Relaxed structures from a DFT study of an ordered monolayer of the silanetriol C4H12O3Si (O-H* + R-Si(OH)3 → O-Si(OH)2R* + H2O, R = butyl) on α-quartz SiO2(0001) with 9.7 geminal silanols per nm²

They can include metastable forms, forms that only their symmetry keeps from distorting, and reference structures, such as a clean host or a free molecule. Many lattices were held, and may come from another functional. Learned potentials proposed many of the starting structures, and made any amorphous part.

A slab (4 C, 14 H, 14 O and 6 Si atoms), relaxed in rev-vdW-DF2 with the first 8 atoms held:
38
Lattice="-0.9199 4.7798 0 -4.5994 1.5933 0 0 0 36" pbc="T T F"
H -4.596 2.296 1.009
O -4.301 3.221 1
H -2.565 3.192 1.192
O -1.658 3.46 1.441
Si -0.493 2.562 2.098
O -4.122 5.293 2.697
O -0.869 1.538 3.291
Si -2.135 0.739 3.89
O -2.538 4.103 4.499
O -2.85 1.566 5.102
Si -2.888 3.072 5.713
O -4.356 3.376 6.33
O -1.818 3.247 6.922
Si -0.51 2.538 7.563
O -4.209 5.299 8.261
O -0.846 1.419 8.704
Si -2.985 5.347 9.343
O -2.491 3.813 9.687
H -3.204 3.366 10.229
O -2.503 1.213 10.77
H -1.591 3.571 11.116
O -4.075 2.946 11.677
H -4.866 3.483 11.93
Si -3.537 1.433 12.025
O -1.07 3.501 11.968
C -2.709 1.227 13.674
H -1.844 1.91 13.721
H -3.224 4.976 13.714
H -4.04 2.512 14.827
H -0.835 3.997 14.827
C -3.635 1.481 14.876
C -2.926 1.287 16.217
H -2.042 1.953 16.255
H -3.447 5.035 16.267
C -3.831 1.556 17.419
H -4.224 2.586 17.396
H -1.018 4.06 17.423
H -3.294 1.422 18.37

A slab (4 C, 14 H, 14 O and 6 Si atoms), relaxed in rev-vdW-DF2 with the first 8 atoms held:
38
Lattice="-0.9199 4.7798 0 -4.5994 1.5933 0 0 0 36" pbc="T T F"
H -4.596 2.296 1.009
O -4.301 3.221 1
H -2.565 3.192 1.192
O -1.658 3.46 1.441
Si -0.493 2.562 2.098
O -4.122 5.293 2.697
O -0.869 1.538 3.291
Si -2.135 0.739 3.89
O -2.539 4.101 4.494
O -2.846 1.566 5.104
Si -2.882 3.073 5.712
O -4.345 3.38 6.335
O -1.806 3.25 6.915
Si -0.511 2.53 7.568
O -4.22 5.281 8.295
O -0.854 1.396 8.689
Si -2.97 5.312 9.349
O -2.477 3.77 9.661
H -3.211 3.325 10.189
O -2.462 1.146 10.803
H -1.569 3.495 11.052
O -4.153 2.87 11.486
H -4.866 3.485 11.804
O -1.052 3.431 11.913
Si -3.571 1.42 11.982
C -2.896 1.453 13.709
H -2.067 2.18 13.716
H -2.59 4.432 13.736
H -3.692 1.91 14.33
H -4.213 4.203 14.39
C -3.366 4.916 14.356
H -1.085 1.093 15.731
C -2.835 5.141 15.776
H -1.543 3.388 15.911
H -3.624 5.622 16.382
C -2.357 3.872 16.475
H -3.176 3.139 16.57
H -1.982 4.087 17.489

A slab (4 C, 14 H, 14 O and 6 Si atoms), relaxed in rev-vdW-DF2 with the first 8 atoms held:
38
Lattice="-0.9199 4.7798 0 -4.5994 1.5933 0 0 0 36" pbc="T T F"
H -4.596 2.296 1.009
O -4.301 3.221 1
H -2.565 3.192 1.192
O -1.658 3.46 1.441
Si -0.493 2.562 2.098
O -4.122 5.293 2.697
O -0.869 1.538 3.291
Si -2.135 0.739 3.89
O -2.544 4.101 4.5
O -2.844 1.565 5.106
Si -2.892 3.071 5.714
O -4.367 3.354 6.329
O -1.819 3.264 6.924
Si -5.089 4.167 7.545
O -4.124 5.325 8.161
O -0.828 1.533 8.757
Si -3.006 5.461 9.345
O -2.402 4.009 9.791
H -2.979 3.237 9.998
O -2.689 1.487 10.622
H -1.501 3.614 11.199
O -0.907 3.444 11.975
Si -3.414 1.416 12.143
H -4.711 3.477 12.099
O -3.957 2.917 12.405
H -2.698 4.799 13.33
C -2.339 0.936 13.57
H -1.605 1.74 13.738
H -4.874 4.757 14.692
C -4.076 5.504 14.859
H -3.669 1.664 15.137
H -2.752 4.059 15.766
C -3.201 5.037 16.025
H -1.432 0.957 16.141
H -4.82 4.236 17.251
C -3.97 4.933 17.341
H -4.378 5.915 17.637
H -3.328 4.575 18.16

A slab (8 C, 32 H, 40 O and 17 Si atoms), relaxed in rev-vdW-DF2 with the first 24 atoms held:
97
Lattice="-8.2789 -1.5933 0 5.5193 -6.3731 0 0 0 36" pbc="T T F"
H -2.756 -7.263 1.009
O -2.461 -6.338 1
H 0.924 -4.077 1.009
O 1.218 -3.152 1
H -3.676 -2.483 1.009
O -3.381 -1.558 1
H -0.725 -6.367 1.192
H -5.324 -4.774 1.192
H -1.645 -1.588 1.192
O 0.182 -6.099 1.441
O -4.417 -4.506 1.441
O -0.738 -1.32 1.441
Si 1.347 -6.998 2.098
Si -3.253 -5.405 2.098
Si 0.427 -2.218 2.098
O 2.318 -5.86 2.697
O -2.282 -4.266 2.697
O -6.881 -2.673 2.697
O -3.629 -6.429 3.291
O 0.051 -3.242 3.291
O -4.549 -1.649 3.291
Si 3.385 -5.634 3.89
Si -1.215 -4.04 3.89
Si -5.814 -2.447 3.89
O -0.712 -5.453 4.518
O -5.321 -3.882 4.472
O -1.656 -0.692 4.49
O 2.696 -4.833 5.118
O -1.937 -3.206 5.102
O -6.482 -1.614 5.125
Si -1.007 -6.483 5.747
Si 2.626 -3.319 5.686
Si -1.956 -1.704 5.731
O 1.124 -3.133 6.266
O -2.486 -6.246 6.389
O -3.378 -1.413 6.467
O 0.097 -6.251 6.929
O -4.571 -4.682 6.877
O -0.809 -1.483 6.865
Si -3.234 -5.332 7.516
Si 0.479 -2.25 7.471
Si 1.397 -6.927 7.641
O -2.247 -4.144 8.027
O -6.678 -2.793 7.982
O 2.374 -5.811 8.323
O 0.09 -3.181 8.744
O -3.605 -6.22 8.83
O -4.578 -1.515 8.885
Si -1.201 -4.012 9.276
Si -5.879 -2.38 9.33
Si 3.545 -5.618 9.454
O -0.653 -5.442 9.81
O -1.128 -0.62 9.764
H -1.201 -6.284 9.874
H -1.54 -1.454 10.109
O -5.41 -3.674 10.219
H -7.843 -1.768 10.224
O -6.891 -1.454 10.253
O -1.94 -3.139 10.449
O 3.034 -5.017 10.87
H -4.843 -3.394 10.998
H 0.309 -6.144 11.145
H 1.548 -2.949 11.075
O 1.047 -3.52 11.718
O 0.913 -6.25 11.925
H -1.678 -5.583 11.961
Si 1.889 -4.914 12.055
Si -2.317 -3.25 12.083
O -3.836 -2.606 12.233
H -4.019 -1.63 12.184
H -3.361 -5.45 12.42
C -2.36 -5.029 12.622
H -0.287 -2.581 12.619
O -1.212 -2.319 12.861
H -1.012 -7.19 13.603
C 2.491 -4.852 13.807
H 3.617 -6.713 13.936
H 3.355 -4.168 13.886
C -1.931 -5.3 14.076
H -2.677 -7.332 14.172
C -1.727 -6.794 14.346
H -0.985 -4.766 14.288
H 1.923 -6.867 14.388
H 1.673 -4.345 14.359
C 2.801 -6.2 14.472
H -2.672 -4.884 14.785
C -1.213 -7.079 15.757
H -0.228 -6.611 15.92
C 3.175 -6.065 15.949
H -6.622 -1.788 15.934
H 4.016 -5.355 16.047
H -1.105 -1.482 16.054
H -1.899 -6.682 16.523
H 2.329 -5.614 16.5
H -2.801 -1.75 16.512
C -1.965 -1.033 16.577
H -1.699 -0.923 17.639

A slab (8 C, 32 H, 40 O and 17 Si atoms), relaxed in rev-vdW-DF2 with the first 24 atoms held:
97
Lattice="-12.8783 0 0 0.9199 -4.7798 0 0 0 36" pbc="T T F"
O -7.061 -4.745 1
H -11.955 -4.077 1.009
O -11.66 -3.152 1
H -3.676 -2.483 1.009
O -3.381 -1.558 1
H -8.275 -0.89 1.009
H -5.324 -4.774 1.192
H -9.924 -3.181 1.192
H -1.645 -1.588 1.192
O -4.417 -4.506 1.441
O -9.017 -2.913 1.441
O -0.738 -1.32 1.441
Si -7.852 -3.812 2.098
Si 0.427 -2.218 2.098
Si -4.173 -0.625 2.098
O -2.282 -4.266 2.697
O -6.881 -2.673 2.697
O -11.481 -1.08 2.697
O 0.051 -3.242 3.291
O -4.549 -1.649 3.291
O -9.148 -0.056 3.291
Si -1.215 -4.04 3.89
Si -5.814 -2.447 3.89
Si -10.414 -0.854 3.89
O -9.921 -2.297 4.447
O -5.335 -3.865 4.524
O -1.629 -0.679 4.503
O -1.893 -3.209 5.121
O -6.53 -1.621 5.1
O -11.1 -0.043 5.124
Si -10.231 -3.3 5.689
Si -1.924 -1.703 5.737
Si -6.575 -0.13 5.736
O -11.697 -3.046 6.334
O -7.121 -4.683 6.408
O -3.398 -1.468 6.382
O -9.121 -3.031 6.841
O -4.538 -4.71 6.905
O -0.82 -1.48 6.92
Si -7.839 -3.737 7.528
Si -12.37 -2.192 7.546
Si -4.144 -0.616 7.553
O -6.802 -2.587 8.039
O -2.222 -4.277 8.148
O -11.331 -1.102 8.155
O 0.09 -3.184 8.769
O -4.503 -1.634 8.796
O -8.291 -4.541 8.865
Si -5.763 -2.561 9.301
Si -1.345 -3.66 9.375
Si -10.346 -0.794 9.425
H -3.074 -2.229 9.579
O -5.11 -3.99 9.715
O -2.16 -2.354 9.947
O -9.451 -2.096 9.91
H -8.476 -1.971 9.853
H -1.913 -0.866 10.447
O -1.096 -4.662 10.63
H -5.478 -4.337 10.576
O -6.582 -1.968 10.58
O -11.236 -0.328 10.683
H -9.465 -2.646 11.464
H 0.137 -4.148 11.711
H -4.072 -2.556 11.894
H -3.968 -0.798 11.954
Si -10.513 -4.441 12.198
Si -6.26 -1.579 12.183
O -6.889 -0.062 12.152
O -12.012 -3.79 12.275
O -9.416 -3.193 12.3
C -4.427 -1.67 12.456
H -6.312 -4.201 12.827
H -7.993 -2.85 12.966
O -7.031 -2.623 13.191
H -2.153 -2.899 13.277
H -1.869 -1.163 13.445
H -11.667 -1.708 13.527
H -10.025 -1.075 13.62
C -11.088 -0.775 13.635
C -2.381 -2.023 13.915
C -3.896 -1.782 13.895
H -4.404 -2.613 14.419
H -4.135 -0.866 14.468
H -11.584 -4.635 15.007
H -9.987 -3.883 15.033
C -11.422 -0.08 14.97
H -0.744 -2.47 15.283
C -1.823 -2.255 15.317
H -2.319 -3.111 15.805
H -1.972 -1.373 15.961
H -11.52 -1.908 16.121
H -9.947 -1.109 16.168
C -11.036 -0.918 16.191
C -11.419 -0.244 17.508
H -10.006 -4.043 17.609
H -12.507 -0.074 17.561
H -11.133 -0.855 18.377

A slab (8 C, 32 H, 40 O and 17 Si atoms), relaxed in rev-vdW-DF2 with the first 24 atoms held:
97
Lattice="-8.2789 -1.5933 0 5.5193 -6.3731 0 0 0 36" pbc="T T F"
H -2.756 -7.263 1.009
O -2.461 -6.338 1
H 0.924 -4.077 1.009
O 1.218 -3.152 1
H -3.676 -2.483 1.009
O -3.381 -1.558 1
H -0.725 -6.367 1.192
H -5.324 -4.774 1.192
H -1.645 -1.588 1.192
O 0.182 -6.099 1.441
O -4.417 -4.506 1.441
O -0.738 -1.32 1.441
Si 1.347 -6.998 2.098
Si -3.253 -5.405 2.098
Si 0.427 -2.218 2.098
O 2.318 -5.86 2.697
O -2.282 -4.266 2.697
O -6.881 -2.673 2.697
O -3.629 -6.429 3.291
O 0.051 -3.242 3.291
O -4.549 -1.649 3.291
Si 3.385 -5.634 3.89
Si -1.215 -4.04 3.89
Si -5.814 -2.447 3.89
O -0.722 -5.471 4.481
O -5.33 -3.881 4.484
O -1.643 -0.679 4.512
O 2.668 -4.814 5.105
O -1.897 -3.204 5.118
O -6.489 -1.635 5.125
Si -1.04 -6.496 5.704
Si 2.634 -3.308 5.715
Si -1.926 -1.703 5.748
O -2.533 -6.3 6.307
O 1.179 -3.054 6.39
O -3.386 -1.454 6.438
O 0.059 -6.248 6.884
O -4.525 -4.684 6.872
O -0.808 -1.461 6.91
Si -3.214 -5.408 7.49
Si 1.387 -6.904 7.55
Si 0.491 -2.174 7.581
O -2.14 -4.285 7.961
O 2.343 -5.724 8.134
O -6.735 -2.69 8.19
O -3.587 -6.339 8.769
O 0.048 -3.122 8.834
O -4.586 -1.369 8.88
Si -1.258 -3.968 9.295
Si 3.422 -5.577 9.367
Si -5.686 -2.458 9.424
H -0.162 -5.966 9.726
O -4.79 -3.767 9.832
O -1.503 -0.633 9.872
H -2.025 -1.471 10.033
O -0.781 -5.309 10.098
H -5.177 -4.607 10.199
H -3.157 -3.371 10.327
O -2.192 -3.113 10.342
O 2.748 -4.713 10.582
O -6.411 -1.819 10.705
H -0.642 -0.91 11.365
H -1.614 -5.863 11.488
O -2.016 -6.384 12.23
Si -7.087 -1.611 12.204
O -0.186 -0.932 12.249
H 0.185 -4.878 12.32
Si 2.598 -4.828 12.287
H 0.746 -3.211 12.317
O 2.7 -6.414 12.707
H -3.56 -5.72 12.731
C 0.931 -4.202 12.77
H -1.925 -0.437 12.821
O -4.505 -5.462 12.9
H -5.514 -3.09 13.304
C -5.953 -2.111 13.575
H -5.105 -1.4 13.606
H -0.903 -2.695 14.129
H -1.447 -4.371 14.206
C 0.698 -4.134 14.29
C -0.718 -3.66 14.635
H 0.871 -5.131 14.737
H -2.284 -6.751 14.816
H 1.44 -3.462 14.756
H 0.778 -1.296 14.891
C -6.637 -2.207 14.955
C -1.587 -7.24 15.522
H -0.719 -6.562 15.607
H -5.933 -2.671 15.671
C -0.952 -3.513 16.138
H -1.98 -3.181 16.353
H -0.261 -2.776 16.579
H -0.793 -4.468 16.665
H 5.107 -6.424 16.801
C -2.271 -7.387 16.88
H -2.581 -6.411 17.283
H -7.118 -1.485 17.616
